Relaxed structures: amorphous Si62Zr22Ca16 oxynitride with 55% N

A learned potential made each cell by melting and quenching, and DFT then relaxed it at 0 K.

A cell of the glass, with its volume free (Ca6N32O26Si25Zr9), relaxed in r2SCAN+rVV10:
98
Lattice="10.6464 0 0 0 10.6464 0 0 0 10.6464" pbc="T T T"
N 5.459 3.849 0.084
Zr 3.702 5.818 0.239
O 10.5 2.099 0.308
Zr 6.891 5.968 0.31
O 7.513 2.161 0.364
N 2.968 7.824 0.491
Ca 3.211 1.347 0.56
N 7.011 7.976 0.774
O 9.064 10.078 0.753
O 9.656 7.623 1.009
N 8.295 4.744 1.297
Si 8.412 8.687 1.287
O 4.312 10.421 1.703
Si 7.921 3.144 1.839
Si 5.088 3.951 1.782
Si 10.58 2.386 1.94
N 3.529 3.373 1.946
N 5.173 5.707 1.946
Zr 10.18 5.493 2.012
Si 2.246 8.019 2.039
N 0.786 3.91 2.156
O 1.342 9.415 2.313
O 1.202 6.843 2.422
N 1.395 1.531 2.472
N 9.086 2.294 2.633
N 6.381 3.238 2.726
Si 2.151 3.114 2.835
O 8.432 8.951 2.904
N 3.504 8.154 3.187
Si 4.112 9.782 3.151
Si 1.416 0.083 3.356
O 9.257 6.335 3.694
Zr 5.157 6.978 3.727
O 5.624 9.324 3.693
Ca 10.498 8.213 3.837
Si 7.241 9.159 4.031
N 2.992 10.614 4.174
Si 6.313 3.704 4.338
O 2.362 3.128 4.509
N 0.221 10.539 4.528
N 7.752 0.047 4.564
O 4.904 4.566 4.611
N 7.054 7.523 4.561
O 7.429 4.762 4.932
Si 8.158 6.27 4.875
N 0.352 4.942 5.224
Si 9.38 0.139 5.256
O 6.397 2.509 5.44
Si 1.501 3.919 5.746
Si 7.275 1.172 5.787
N 4.455 6.927 5.76
Ca 2.705 8.466 5.772
Zr 2.484 1.096 5.924
Si 4.361 5.263 6.035
N 0.572 7.705 6.044
N 8.958 1.613 6.114
Si 10.642 6.123 6.321
N 8.838 6.204 6.492
N 9.049 9.615 6.545
N 1.024 2.496 6.627
N 2.84 4.771 6.662
N 6.486 0.241 6.959
O 4.13 1.353 7.08
O 5.466 4.988 7.217
N 1.863 10.32 7.184
Si 10.151 2.027 7.291
Zr 7.668 4.254 7.481
Zr 0.04 8.989 7.546
Si 7.63 9.708 7.537
N 6.983 8.127 7.617
O 0.634 5.688 7.849
Zr 5.095 7.402 7.833
Si 5.144 0.422 8.032
Si 8.186 6.967 7.963
O 9.439 3.248 8.15
Si 2.267 5.8 8.084
N 2.832 7.473 8.26
O 4.736 9.467 8.294
Ca 4.01 3.284 8.422
N 10.523 0.731 8.506
O 6.729 2.888 8.532
Si 1.626 0.555 8.671
N 9.409 7.731 8.776
N 7.617 5.641 8.882
O 7.863 10.339 9.029
O 2.244 1.95 9.214
N 2.683 4.89 9.438
N 5.198 1.131 9.619
Ca 0.599 3.789 9.598
Si 2.393 8.436 9.66
O 2.424 10.119 9.732
O 5.134 6.653 9.754
O 0.77 8.375 9.77
Si 6.187 2.47 10.017
Zr 9.065 0.864 10.126
Si 10.258 7.265 10.131
O 0.072 5.783 10.566
Ca 5.412 9.437 10.621

A cell of the glass, with its volume free (Ca7N32O27Si25Zr9), relaxed in r2SCAN+rVV10:
100
Lattice="10.8117 0 0 0 10.8117 0 0 0 10.8117" pbc="T T T"
Si 10.156 4.155 -0.001
O 3.317 10.272 0.13
Ca 7.981 1.44 0.464
N 8.939 5.046 0.613
Ca 2.698 3.09 0.73
N 6.367 5.889 0.744
Zr 1.745 7.192 0.8
Si 1.878 10.53 0.783
O 0.597 4.058 1.042
Si 5.572 4.335 1.054
Zr 5.459 7.786 1.156
O 9.195 10.581 1.425
N 1.288 9.107 1.577
N 6.631 3.196 1.66
O 3.599 7.389 1.738
N 2.272 1.015 2.005
O 4.213 4.408 2.105
N 9.332 7.883 2.424
N 0.849 6.28 2.467
Si 0.499 4.605 2.616
Ca 7.901 5.261 2.627
N 6.577 8.892 2.647
Zr 10.46 10.2 2.799
N 5.33 0.939 2.902
Si 3.644 0.548 3.052
Si 6.545 2.209 3.071
N 1.812 3.657 3.224
O 9.872 4.139 3.259
Si 10.606 7.309 3.394
Si 8.032 8.372 3.375
N 3.963 9.691 3.379
Si 1.551 1.876 3.458
Si 3.317 4.531 3.49
Si 5.647 10.078 3.486
N 7.989 1.366 3.579
Zr 2.673 8.07 3.687
N 0.09 1.221 4.028
O 3.176 6.03 4.048
N 0.689 8.654 4.087
O 8.774 9.653 4.216
N 2.892 1.368 4.347
N 6.718 3.42 4.351
O 7.694 7.068 4.392
Zr 8.942 2.985 4.721
O 4.024 3.82 4.744
Si 7.948 0.178 4.827
N 10.306 6.522 4.872
N 6.371 10.325 5.042
Si 5.451 3.357 5.435
Si 8.776 6.452 5.567
Si 3.379 1.346 5.947
N 2.601 7.867 5.903
N 5.034 1.864 6.128
O 10.331 2.967 6.122
Zr 0.459 8.006 6.141
N 8.261 4.991 6.215
N 8.664 0.72 6.275
Zr 0.218 1.08 6.324
N 3.835 10.544 6.325
Si 5.497 0.167 6.374
Ca 3.343 5.625 6.447
O 5.433 4.415 6.668
O 8.92 7.759 6.652
Si 2.898 9.26 6.848
N 2.125 2.012 6.869
O 1.296 9.878 6.918
Zr 6.756 5.612 7.59
O 0.351 6.701 7.706
N 6.488 7.737 7.696
N 6.225 0.029 7.856
Si 7.953 0.259 7.91
Ca 9.205 3.372 8.023
Si 8.09 8.178 8.089
O 3.764 8.815 8.216
O 10.571 1.331 8.25
Si 2.656 2.491 8.383
O 3.151 4.075 8.363
N 4.576 6.215 8.561
N 8.654 9.668 8.585
Si 5.085 7.824 8.666
O 8.034 1.619 8.82
Ca 5.934 2.509 8.784
O 3.835 1.574 8.973
Si 10.355 6.437 9.068
N 7.241 4.472 9.174
N 8.633 6.849 9.213
O 10.57 4.807 9.344
Si 3.786 5.117 9.504
O 1.547 2.566 9.605
Zr 4.85 10.59 9.653
Si 0.268 1.508 9.759
O 0.285 7.311 10.22
N 5.48 8.555 10.161
Si 7.761 5.576 10.349
O 9.94 2.556 10.446
O 4.671 4.008 10.464
O 2.657 5.619 10.538
N 0.622 0.17 10.597
O 5.971 0.931 10.6
Ca 9.776 9.162 10.622

A cell of the glass, with its volume free (Ca6N32O26Si25Zr9), relaxed in r2SCAN+rVV10:
98
Lattice="10.8096 0 0 0 10.8096 0 0 0 10.8096" pbc="T T T"
N 3.821 3.503 0.029
Si 2.891 4.898 0.235
N 4.019 6.136 0.498
N 9.597 6.534 0.503
Zr 8.226 7.986 0.58
N 9.362 9.828 0.579
Ca 1.856 8.595 0.781
Zr 5.719 5.039 0.925
Ca 1.921 2.167 1.205
Ca 6.921 0.549 1.333
O 9.647 1.65 1.465
O 1.925 4.522 1.565
N 6.082 9.167 1.565
Si 9.941 0.054 1.814
O 6.232 3.201 1.849
O 0.797 10.621 2.035
Si 10.103 6.604 2.087
N 0.911 7.124 2.311
O 8.144 4.917 2.587
N 6.018 6.505 2.585
Zr 9.447 3.259 2.738
Si 1.391 5.434 2.799
N 8.758 7.489 2.814
O 10.538 5.133 2.878
N 3.09 8.547 2.863
Zr 5.192 8.351 3.135
N 8.858 10.519 3.082
Si 7.517 6.233 3.267
O 0.534 2.797 3.421
N 2.949 1.566 3.506
Si 6.425 2.901 3.456
N 5.871 1.307 3.723
Si 2.013 7.494 3.688
Si 8.618 8.982 3.727
Zr 2.124 10.293 3.736
N 8.069 2.617 3.962
N 2.293 5.86 4.127
O 5.702 4.074 4.349
Si 4.363 1.143 4.441
Si 1.612 2.138 4.447
N 7.021 9.045 4.353
O 4.087 10.304 4.618
Zr 7.835 0.738 4.861
O 7.44 6.369 4.96
N 1.479 8.459 4.985
O 9.65 8.867 4.954
N 1.134 0.674 5.167
O 5.245 7.459 5.535
O 1.97 3.206 5.635
Si 6.865 7.876 5.557
Zr 5.507 5.239 5.927
Si 0.04 8.465 5.966
N 4.284 1.849 6.057
N 9.341 0.989 6.255
Ca 3.691 9.005 6.431
Si 0.168 0.568 6.539
Ca 1.442 5.689 6.461
N 6.818 0.709 6.671
Si 3.233 3.049 6.685
O 3.759 4.618 6.666
N 10.311 7.154 6.932
N 7.55 8.263 7.024
O 6.656 4.218 7.099
N 0.326 9.735 7.074
Si 5.329 1.168 7.265
Si 8.887 7.474 7.746
Si 9.267 1.545 7.913
N 0.208 1.601 7.945
O 0.623 4.243 7.871
N 4.936 10.445 7.968
O 5.395 6.41 8.115
N 2.34 7.82 8.053
Zr 7.158 10.055 8.098
N 2.807 2.655 8.295
Si 1.371 9.202 8.295
O 8.347 2.809 8.445
Si 6.814 3.433 8.542
O 8.233 6.155 8.484
O 2.43 10.426 8.492
N 5.5 2.307 8.62
Si 1.103 2.874 8.617
N 8.868 0.231 8.916
Si 6.695 6.123 9.133
O 8.938 8.468 9.178
Zr 3.683 6.913 9.275
Si 3.86 10.374 9.269
Si 4.015 2.463 9.534
Ca 10.481 5.173 9.599
O 0.509 9.345 9.719
Si 9.725 9.864 9.733
N 6.638 4.571 9.825
O 2.013 5.676 9.884
O 6.561 9.931 10.071
O 3.821 0.916 10.238
O 0.816 3.051 10.214
N 4.013 8.91 10.195
N 6.452 7.256 10.402
Si 5.628 8.776 10.795

A cell of the glass, with its volume free (Ca6N32O26Si25Zr9), relaxed in r2SCAN+rVV10:
98
Lattice="10.6396 0 0 0 10.6396 0 0 0 10.6396" pbc="T T T"
Si 8.444 3.567 0.086
N 3.376 10.593 0.079
N 2.863 4.365 0.228
N 6.452 0.407 0.292
O 7.78 5.044 0.321
Si 1.42 7.944 0.283
N 4.826 2.551 0.351
O 5.441 8.894 0.383
N 0.635 1.201 0.452
Si 7.077 6.513 0.471
Si 9.579 0.938 0.591
O 10.596 8.305 0.831
Si 4.895 10.372 0.834
Si 2.085 0.576 1.035
N 8.695 2.299 1.215
O 2.715 2.055 1.508
Zr 2.978 5.892 1.519
N 2.547 8.029 1.557
N 8.881 10.365 1.635
Zr 8.909 8.353 1.729
O 0.602 3.562 1.951
N 7.321 6.866 2.107
Si 4.408 2.231 2.164
N 4.824 0.466 2.367
Zr 7.339 1.035 2.456
N 1.828 10.548 2.588
N 5.996 2.733 2.704
N 4.725 6.049 2.777
Si 2.302 8.984 2.952
Si 0.323 4.597 3.194
N 1.786 5.527 3.224
Si 6.406 6.095 3.235
Zr 1.487 1.931 3.303
O 9.744 5.607 3.309
N 3.45 2.471 3.722
N 3.928 8.913 3.77
N 6.715 9.89 3.8
Si 4.49 7.317 3.9
Si 5.011 10.297 3.885
O 7.065 4.839 4.115
N 1.197 8.231 4.101
Si 6.59 3.231 4.181
O 7.974 2.285 4.309
N 0.303 3.33 4.451
Si 1.727 6.644 4.49
N 6.081 7.196 4.576
O 10.622 0.478 4.871
Si 7.021 8.63 4.899
O 3.35 6.752 5.044
O 8.655 8.242 5.044
Si 4.176 2.159 5.275
N 4.66 0.466 5.383
Ca 9.018 5.745 5.354
Zr 10.511 9.254 5.421
N 5.589 3.132 5.553
Zr 9.426 2.053 5.83
O 0.99 5.959 5.783
Ca 4.854 5.289 6.123
Zr 1.237 3.893 6.185
N 2.936 2.61 6.411
O 6.388 8.937 6.365
Ca 3.782 8.693 6.461
N 9.351 3.892 6.827
O 1.417 8.579 6.777
N 8.045 1.042 7.023
Zr 6.063 0.197 7.186
O 0.595 2.078 7.173
Ca 6.856 3.461 7.648
N 9.958 9.673 7.613
Si 2.138 1.781 7.693
O 6.542 5.887 7.723
O 4.069 6.753 7.924
N 2.125 0.148 8.038
O 9.734 6.252 8.035
Ca 8.027 7.645 8.063
Si 0.939 9.53 8.066
O 1.027 4.499 8.17
Si 8.7 0.035 8.274
Si 9.984 4.657 8.261
Ca 1.726 6.604 8.254
O 4.472 9.662 8.354
O 5.551 1.575 8.556
N 4.736 4.257 8.656
Si 5.212 5.864 8.748
N 7.281 9.789 8.675
O 2.599 2.485 9.148
Si 3.118 9.953 9.185
N 1.765 8.804 9.433
O 9.224 0.702 9.641
O 7.316 2.858 9.735
N 9.825 3.901 9.791
Si 3.879 3.48 9.866
Si 6.068 1.861 10.09
O 5.649 6.367 10.268
Si 6.872 9.398 10.259
O 1.491 6.391 10.515
N 7.863 7.978 10.52
Zr 1.072 3.327 10.578

A cell of the glass, with its volume free (Ca7N32O27Si25Zr9), relaxed in r2SCAN+rVV10:
100
Lattice="10.8523 0 0 0 10.8523 0 0 0 10.8523" pbc="T T T"
Ca 10.782 2.294 0.149
O 3.881 4.883 0.058
O 4.796 7.311 0.098
Si 7.261 2.22 0.17
O 3.66 0.056 0.359
N 7.499 6.462 0.448
O 6.019 1.193 0.629
O 1.149 0.428 0.75
O 6.725 3.673 0.688
O 9.296 8.701 0.747
O 10.41 4.603 0.853
Si 8.125 9.789 0.904
O 8.617 1.93 1.022
O 6.638 9.016 0.973
N 2.872 2.871 1.521
Zr 10.179 6.982 1.55
N 1.333 7.109 1.538
Zr 7.193 5.168 2.027
Zr 2.654 1.061 2.072
Si 10.391 4.198 2.416
O 8.24 10.504 2.385
O 0.148 2.634 2.599
Ca 5.433 9.527 2.912
Ca 4.438 3.572 3.033
N 8.76 4.005 3.019
Zr 8.237 1.88 3.073
N 5.696 5.391 3.21
O 10.506 8.367 3.209
N 10.706 5.564 3.413
Zr 1.752 7.698 3.488
N 4.115 0.774 3.672
N 6.422 2.279 3.667
N 3.114 6.166 3.662
N 1.403 0.482 3.76
N 3.21 9.103 3.833
Si 0.304 1.726 4.039
O 8.162 6.495 3.962
Si 4.751 6.353 4.171
Zr 9.563 9.786 4.22
Si 9.218 5.179 4.278
Si 2.84 10.663 4.449
N 9.624 1.11 4.466
N 5.643 7.814 4.482
Si 5.521 1.221 4.575
O 6.434 10.726 4.891
O 0.991 2.855 5.014
O 3.633 3.692 5.125
Si 7.208 7.355 5.115
N 8.074 8.847 5.314
Zr 2.429 5.461 5.484
N 1.647 7.382 5.695
N 9.137 4.564 5.793
Zr 3.913 8.478 5.93
O 10.775 9.49 5.866
N 4.328 6.224 5.991
O 5.131 1.652 6.097
N 2.898 10.424 6.111
Si 7.181 10.014 6.217
Si 4.28 2.983 6.431
Si 1.231 2.97 6.628
N 7.106 6.331 6.556
Si 0.324 7.99 6.624
O 1.139 4.556 6.918
O 5.887 9.217 6.902
Ca 8.726 2.533 7.007
O 5.462 3.983 7.001
Si 8.802 5.742 6.965
Si 5.528 5.673 7.101
Zr 1.226 10.763 7.123
N 2.803 2.491 7.226
N 9.892 7.055 7.171
O 0.174 1.901 7.274
N 7.942 0.051 7.429
N 1.033 8.807 7.97
N 3.903 8.635 8.143
O 8.858 4.864 8.366
Si 5.433 9.207 8.51
N 5.201 5.895 8.716
Si 2.429 8.316 8.822
Si 2.622 2.122 8.892
N 2.018 0.509 9.006
Si 7.351 0.467 8.963
Ca 0.332 5.201 8.978
Ca 9.311 8.382 9.15
N 5.652 10.781 9.167
O 6.603 8.302 9.308
N 7.54 2.12 9.355
Ca 6.988 4.649 9.515
N 2.454 6.664 9.513
N 4.087 2.307 9.815
N 1.722 3.302 9.777
Si 4.098 6.173 9.91
O 8.202 10.488 10.236
Si 4.864 0.891 10.339
O 10.78 7.042 10.298
N 2.037 8.947 10.391
Si 2.095 10.58 10.48
Si 3.11 3.454 10.81
Si 1.489 7.395 10.79
Si 6.399 7.649 10.848

A cell of the glass, with its volume free (Ca7N32O25Si25Zr8), relaxed in r2SCAN+rVV10:
97
Lattice="10.5956 0 0 0 10.5956 0 0 0 10.5956" pbc="T T T"
Si 6.664 4.77 0.003
Zr 8.64 1.915 0.15
N 10.136 0.372 0.284
N 2.487 4.279 0.404
O 9.462 8.308 0.409
N 10.55 2.946 0.545
Si 0.753 1.411 0.784
Si 4.484 6.607 0.781
O 2.657 8.979 0.775
N 7.39 3.539 0.92
O 5.521 5.353 1.038
N 4.972 0.189 1.176
Ca 1.027 7.467 1.152
Zr 7.479 7.755 1.184
O 5.342 7.947 1.185
Si 6.625 0.131 1.313
Ca 3.706 2.025 1.474
Ca 9.399 4.843 1.846
Si 2.524 4.837 2.02
N 3.336 6.384 2.077
N 7.8 1.386 2.179
Zr 3.92 9.405 2.175
N 7.382 9.523 2.325
N 1.322 1.199 2.375
Si 6.994 2.876 2.436
N 1.001 5.012 2.727
N 7.732 6.595 2.73
N 5.539 2.45 3.143
N 3.158 3.67 3.11
Si 8.153 0.124 3.321
O 0.299 7.415 3.335
O 7.465 4.108 3.506
O 9.744 10.238 3.536
Si 0.824 0.065 3.645
O 9.811 3.22 3.644
Si 3.913 6.547 3.714
O 4.112 0.269 3.797
Zr 1.215 2.917 3.788
Si 6.841 5.683 3.833
O 1.98 9.495 3.779
O 4.445 8.092 3.868
Si 4.622 3.643 3.969
N 5.158 5.352 3.987
Si 0.936 6.118 4.061
Ca 9.083 7.861 4.497
Si 5.315 1.117 4.602
N 7.155 0.548 4.697
N 2.568 6.33 4.782
N 0.944 1.096 4.944
Zr 8.861 4.138 5.137
N 10.443 5.526 5.262
O 7.536 5.925 5.287
N 4.596 2.637 5.416
Zr 3.543 9.349 5.413
N 5.137 10.46 5.98
N 1.798 3.258 6.052
Si 6.829 10.189 6.128
Si 0.7 1.887 6.367
Si 3.156 6.293 6.444
N 7.687 8.736 6.383
O 4.23 7.534 6.524
N 9.896 2.832 6.561
Si 3.446 3.221 6.591
O 7.44 3.486 6.63
N 10.448 9.185 6.594
N 3.907 4.848 7.007
Zr 0.559 4.858 7.106
O 2.55 9.469 7.244
Ca 6.404 6.944 7.339
O 1.858 6.37 7.445
Si 9.093 8.657 7.357
O 7.047 0.393 7.611
Si 1 9.823 7.62
Si 8.696 3.287 7.666
N 1.042 1.001 7.807
Ca 5.932 2.361 7.845
N 3.575 2.418 8.143
N 9.317 4.771 8.104
O 9.13 7.246 8.208
Si 2.073 1.979 8.763
O 8.799 9.618 8.801
O 8.155 2.421 8.887
O 1.331 3.565 8.852
O 6.148 8.797 8.93
Si 7.137 10.051 8.962
Zr 3.737 4.747 9.153
O 0.726 9.225 9.186
Si 9.202 5.976 9.305
Ca 3.756 8.878 9.288
O 5.717 4.148 9.385
N 3.964 6.607 9.786
Si 9.969 9.539 10.072
N 7.727 6.036 10.197
O 2.093 1.422 10.324
N 10.59 5.665 10.305
N 7.262 0.325 10.359
Si 0.856 4.196 10.389
